Relaxed surfaces of Ca2Rh4PtB4 (Fmmm)

Miller indices refer to the conventional cell with roughly a = 5.5 Å, b = 9.9 Å, c = 11.3 Å. A slab's termination, or an adsorbate's site, needn't be the most stable one. Unless it was free, the lattice is the bulk crystal's, which may come from another functional.

A (010) slab (8 B, 4 Ca, 2 Pt and 8 Rh atoms), relaxed in RPBE with the first 11 atoms held:
22
Lattice="5.5638 0 0 2.7819 5.6824 0 0 0 23.3182" pbc="T T F"
B 5.564 1.411 6.555
B 2.782 4.272 6.555
Rh 1.391 2.841 7.11
Rh 4.173 2.841 7.11
Rh 1.388 0 7.154
Rh 4.176 0 7.154
B 2.782 1.531 7.978
B 5.564 4.151 7.978
Pt 2.782 0 9.598
Ca 5.564 1.641 9.598
Ca 2.782 4.042 9.598
B 2.782 1.491 11.278
B 5.564 4.192 11.278
Rh 1.394 0 12.046
Rh 4.169 0 12.046
Rh 1.391 2.841 12.153
Rh 4.173 2.841 12.153
B 5.564 1.452 13.05
B 2.782 4.231 13.05
Ca 2.782 1.628 14.518
Ca 5.564 4.054 14.518
Pt 0 0 14.569

A (010) slab (8 B, 4 Ca, 2 Pt and 8 Rh atoms), relaxed in RPBE with the first 11 atoms held:
22
Lattice="5.5638 0 0 2.7819 5.6824 0 0 0 23.3182" pbc="T T F"
Pt 0 0 6.265
Ca 2.782 1.634 6.338
Ca 5.564 4.048 6.338
B 5.564 1.459 7.805
B 2.782 4.224 7.805
Rh 1.391 0 8.74
Rh 4.173 0 8.74
Rh 1.391 2.841 8.74
Rh 4.173 2.841 8.74
B 2.782 1.487 9.598
B 5.564 4.196 9.598
Pt 2.782 0 11.236
Ca 5.564 1.647 11.253
Ca 2.782 4.036 11.253
B 2.782 1.527 12.864
B 5.564 4.155 12.864
Rh 1.388 0 13.685
Rh 4.176 0 13.685
Rh 1.391 2.841 13.734
Rh 4.173 2.841 13.734
B 5.564 1.41 14.29
B 2.782 4.272 14.29

A (010) slab with CO added as an adsorbate (8 B, 1 C, 4 Ca, 1 O, 2 Pt and 8 Rh atoms), relaxed in RPBE with the first 11 atoms held:
24
Lattice="5.5638 0 0 2.7819 5.6824 0 0 0 23.3182" pbc="T T F"
B 5.564 1.411 6.555
B 2.782 4.272 6.555
Rh 1.391 2.841 7.11
Rh 4.173 2.841 7.11
Rh 1.388 0 7.154
Rh 4.176 0 7.154
B 2.782 1.531 7.978
B 5.564 4.151 7.978
Pt 2.782 0 9.598
Ca 5.564 1.641 9.598
Ca 2.782 4.042 9.598
B 2.782 1.476 11.224
B 5.564 4.207 11.223
Rh 1.389 0 12.119
Rh 4.173 0 12.12
Rh 1.391 2.841 12.087
Rh 4.172 2.841 12.087
B 5.564 1.5 13.007
B 2.782 4.182 13.009
Ca 2.781 1.645 14.407
Ca 5.563 4.035 14.409
Pt 5.563 0.001 14.597
C 5.563 0.012 16.476
O 5.564 0.019 17.655

A (010) slab (24 B, 12 Ca, 6 Pt and 24 Rh atoms), relaxed in r2SCAN:
66
Lattice="5.4961 0 0 0 11.269 0 0 0 29.6665" pbc="T T F"
Pt 2.748 5.634 7.513
Ca 0 3.966 7.593
Ca 0 7.303 7.593
B 2.748 4.226 9.027
B 2.748 7.043 9.027
B 0 1.412 9.344
B 0 9.857 9.344
Rh 1.395 2.819 9.887
Rh 4.101 2.819 9.887
Rh 1.395 8.45 9.887
Rh 4.101 8.45 9.887
Rh 1.372 0 9.977
Rh 4.124 0 9.977
Rh 1.362 5.634 9.989
Rh 4.134 5.634 9.989
B 2.748 1.513 10.787
B 0 4.124 10.783
B 0 7.145 10.783
B 2.748 9.756 10.787
Pt 2.748 0 12.401
Ca 0 1.616 12.366
Ca 2.748 4.013 12.379
Pt 0 5.634 12.401
Ca 2.748 7.256 12.379
Ca 0 9.653 12.366
B 2.748 1.476 13.994
B 0 4.151 13.974
B 0 7.118 13.974
B 2.748 9.793 13.994
Rh 1.372 0 14.829
Rh 4.125 0 14.829
Rh 1.371 2.817 14.833
Rh 4.125 2.817 14.833
Rh 1.372 5.634 14.837
Rh 4.125 5.634 14.837
Rh 1.371 8.452 14.833
Rh 4.125 8.452 14.833
B 0 1.484 15.693
B 2.748 4.159 15.673
B 2.748 7.11 15.673
B 0 9.785 15.693
Pt 0 0 17.265
Ca 2.748 1.621 17.287
Ca 0 4.019 17.301
Pt 2.748 5.634 17.266
Ca 0 7.25 17.301
Ca 2.748 9.648 17.287
B 0 1.51 18.883
B 2.748 4.121 18.88
B 2.748 7.148 18.88
B 0 9.759 18.883
Rh 1.362 0 19.678
Rh 4.134 0 19.678
Rh 1.372 5.634 19.689
Rh 4.124 5.634 19.689
Rh 1.395 2.816 19.779
Rh 4.101 2.816 19.779
Rh 1.395 8.453 19.779
Rh 4.101 8.453 19.779
B 0 4.223 20.323
B 0 7.046 20.323
B 2.748 1.409 20.639
B 2.748 9.86 20.639
Ca 0 1.668 22.074
Ca 0 9.601 22.074
Pt 2.748 0 22.153

A (010) slab (12 B, 6 Ca, 3 Pt and 12 Rh atoms), relaxed in r2SCAN with the first 11 atoms held:
33
Lattice="5.4961 0 0 2.748 5.6345 0 0 0 28.0744" pbc="T T F"
B 2.748 1.479 12.392
B 5.496 4.155 12.392
Rh 1.374 0 13.241
Rh 4.122 0 13.241
Rh 1.374 2.817 13.241
Rh 4.122 2.817 13.241
B 5.496 1.479 14.09
B 2.748 4.155 14.09
Pt 0 0 15.682
Ca 2.748 1.615 15.682
Ca 5.496 4.02 15.682
B 5.496 1.404 7.786
B 2.748 4.23 7.786
Rh 1.374 2.817 8.348
Rh 4.122 2.817 8.348
Rh 1.369 0 8.391
Rh 4.127 0 8.391
B 2.748 1.526 9.222
B 5.496 4.109 9.222
Pt 2.748 0 10.796
Ca 5.496 1.619 10.778
Ca 2.748 4.015 10.778
B 5.496 1.477 17.328
B 2.748 4.157 17.328
Rh 1.376 0 18.081
Rh 4.12 0 18.081
Rh 1.374 2.817 18.19
Rh 4.122 2.817 18.19
B 2.748 1.469 19.102
B 5.496 4.165 19.102
Ca 5.496 1.607 20.535
Ca 2.748 4.027 20.535
Pt 2.748 0 20.553

A (021) slab (20 B, 10 Ca, 5 Pt and 20 Rh atoms), relaxed in r2SCAN with the first 22 atoms held:
55
Lattice="5.4961 0 0 2.748 12.2811 0 0 0 25.9885" pbc="T T F"
B 5.496 2.505 10.926
Rh 1.374 4.2 11.117
Rh 4.122 4.2 11.117
Pt 5.496 10.34 11.117
B 2.748 5.894 11.308
Ca 2.748 8.859 11.759
B 2.748 0.049 11.99
Rh 1.374 1.615 12.237
Rh 4.122 1.615 12.237
B 2.748 3.18 12.484
Ca 5.496 6.652 12.715
B 5.496 9.616 13.166
Pt 2.748 5.17 13.357
Rh 4.122 11.311 13.357
Rh 6.87 11.311 13.357
B 5.496 0.724 13.548
Ca 5.496 3.689 13.999
B 2.748 7.16 14.23
Rh 4.122 8.726 14.477
Rh 6.87 8.726 14.477
B 2.748 10.291 14.724
Ca 2.748 1.482 14.955
Rh 4.146 11.901 7.729
Rh 6.847 11.901 7.729
B 2.748 10.505 7.93
B 5.496 1.124 8.084
Ca 2.748 4.762 8.322
Pt 5.496 2.965 8.94
B 2.748 7.802 8.88
Rh 4.125 9.314 8.939
Rh 6.867 9.314 8.939
B 5.496 11.154 9.085
Ca 2.748 1.658 9.525
B 5.496 5.109 9.639
Rh 4.145 6.731 9.961
Rh 6.847 6.731 9.961
B 5.496 8.297 10.269
Ca 2.748 11.816 10.409
B 2.748 4.454 15.454
Rh 1.38 6.143 15.553
Rh 4.116 6.143 15.553
Pt 2.748 12.19 15.575
B 5.496 7.844 15.817
Ca 5.496 10.85 16.359
B 5.496 2.083 16.541
Rh 1.366 3.653 16.808
Rh 4.13 3.653 16.808
B 5.496 5.27 17.027
Ca 2.748 8.774 17.238
Rh 1.396 1.03 17.622
Rh 4.1 1.03 17.622
B 2.748 11.875 17.721
Pt 5.496 7.25 17.767
B 2.748 2.59 17.95
Ca 2.748 5.635 18.406

A (133) slab (40 B, 20 Ca, 10 Pt and 40 Rh atoms), relaxed in r2SCAN:
110
Lattice="9.5813 0 0 4.6058 14.0562 0 0 0 26.2461" pbc="T T F"
Rh 6.911 13.04 7.645
Rh 7.247 2.967 8.093
Rh 4.735 9.992 8.072
B 5.296 11.956 8.266
B 7.875 4.904 8.43
Ca 4.793 5.103 8.4
B 8.519 12.208 8.405
Ca 11.907 12.189 8.367
B 11.019 5.15 8.459
Rh 4.735 0.029 8.743
Ca 2.334 2.074 8.714
B 8.855 1.916 8.798
Rh 2.278 6.921 8.752
Ca 9.409 9.142 8.771
Pt 4.638 13.922 8.815
B 5.642 2.083 8.926
Pt 7.124 6.746 8.857
B 6.309 8.917 8.854
B 3.138 9.135 8.909
Rh 9.586 3.883 9.107
Rh 7.074 10.847 9.149
Rh 7.155 0.82 9.809
Rh 4.647 7.852 9.798
Rh 2.312 4.725 10.326
Rh 9.424 11.77 10.279
B 3.034 6.683 10.643
B 10.141 13.715 10.614
Ca 9.478 6.505 10.729
B 6.251 6.664 10.693
Ca 7.005 13.549 10.72
B 13.373 13.679 10.673
Pt 11.782 8.751 10.8
Pt 4.728 1.725 10.867
Rh 9.485 1.687 10.922
Rh 7.047 8.677 10.883
Ca 4.609 10.831 10.903
Ca 7.092 3.803 10.951
B 3.94 3.674 11.077
B 10.268 3.672 11.108
B 7.786 10.714 11.086
B 11.033 10.713 11.06
Rh 11.759 12.622 11.448
Rh 4.65 5.593 11.472
Rh 2.299 2.507 12.009
Rh 9.396 9.527 11.983
Rh 7.027 6.438 12.599
Rh 4.543 13.465 12.586
B 11.022 8.342 12.833
B 3.929 1.299 12.852
B 0.681 1.354 12.938
Ca 4.604 8.285 12.938
B 7.78 8.383 12.931
Ca 7.083 1.244 12.974
Pt 9.455 3.345 13.147
Rh 4.659 3.352 13.142
Pt 6.973 10.378 13.099
Rh 11.769 10.371 13.104
B 8.648 5.341 13.315
Ca 2.243 5.439 13.308
B 6.166 12.37 13.308
Ca 9.346 12.48 13.272
B 5.407 5.382 13.413
B 12.499 12.424 13.394
Rh 9.402 7.286 13.647
Rh 2.304 0.258 13.66
Rh 4.548 11.216 14.237
Rh 7.033 4.197 14.263
Rh 4.67 1.102 14.798
Rh 11.778 8.131 14.774
B 6.161 10.052 15.138
B 5.395 3.011 15.186
B 8.642 3.01 15.16
B 12.488 10.05 15.169
Ca 2.238 2.893 15.343
Ca 9.336 9.921 15.295
Rh 6.944 12.037 15.324
Pt 4.646 4.973 15.447
Rh 9.381 5.047 15.363
Pt 11.701 11.999 15.379
Ca 9.423 0.175 15.526
Ca 6.95 7.219 15.517
B 3.056 0.045 15.573
B 6.288 0.009 15.632
B 3.813 7.041 15.603
B 10.177 7.06 15.553
Rh 4.536 8.999 15.92
Rh 7.004 1.954 15.967
Rh 2.2 5.872 16.448
Rh 9.273 12.904 16.437
Rh 9.354 2.877 17.097
Rh 6.843 9.841 17.139
B 3.709 4.589 17.337
B 10.786 11.641 17.32
B 10.119 4.807 17.392
Pt 9.304 6.978 17.389
B 7.574 11.808 17.448
Pt 6.814 13.858 17.431
Ca 7.019 4.581 17.475
Rh 4.569 6.803 17.494
Ca 4.513 11.649 17.532
Rh 11.693 13.695 17.503
B 7.909 1.516 17.841
B 5.409 8.574 17.787
Ca 11.636 8.621 17.846
B 8.554 8.82 17.816
Ca 4.522 1.535 17.879
B 1.551 1.767 17.98
Rh 2.113 3.732 18.174
Rh 9.182 10.757 18.153
Rh 9.518 0.684 18.601

A (011) slab (12 B, 6 Ca, 3 Pt and 12 Rh atoms), relaxed in r2SCAN:
33
Lattice="5.4961 0 0 0 7.4554 0 0 0 26.0892" pbc="T T F"
Rh 1.39 2.568 7.703
B 0.004 1.302 8.081
Ca 0.036 5.547 8.316
B 2.876 2.098 8.979
Rh 4.118 0.466 9.296
Rh 1.416 0.448 9.362
Pt 2.719 4.155 9.467
B 2.728 6.308 9.527
Ca 5.445 2.998 10.398
B 5.482 0.042 10.836
Rh 4.112 5.84 11.203
Rh 1.371 5.871 11.243
B 2.73 4.176 11.548
Ca 2.732 1.201 11.943
B 5.477 5.301 12.82
Pt 5.45 0 13.045
Rh 1.35 3.728 13.045
Rh 4.106 3.728 13.045
B 5.477 2.155 13.269
Ca 2.732 6.254 14.147
B 2.73 3.28 14.541
Rh 1.371 1.585 14.847
Rh 4.112 1.616 14.886
B 5.482 7.413 15.253
Ca 5.445 4.457 15.692
B 2.728 1.148 16.562
Pt 2.719 3.3 16.622
Rh 1.416 7.008 16.727
Rh 4.118 6.989 16.793
B 2.876 5.357 17.11
Ca 0.036 1.909 17.774
B 0.004 6.153 18.008
Rh 1.39 4.887 18.386
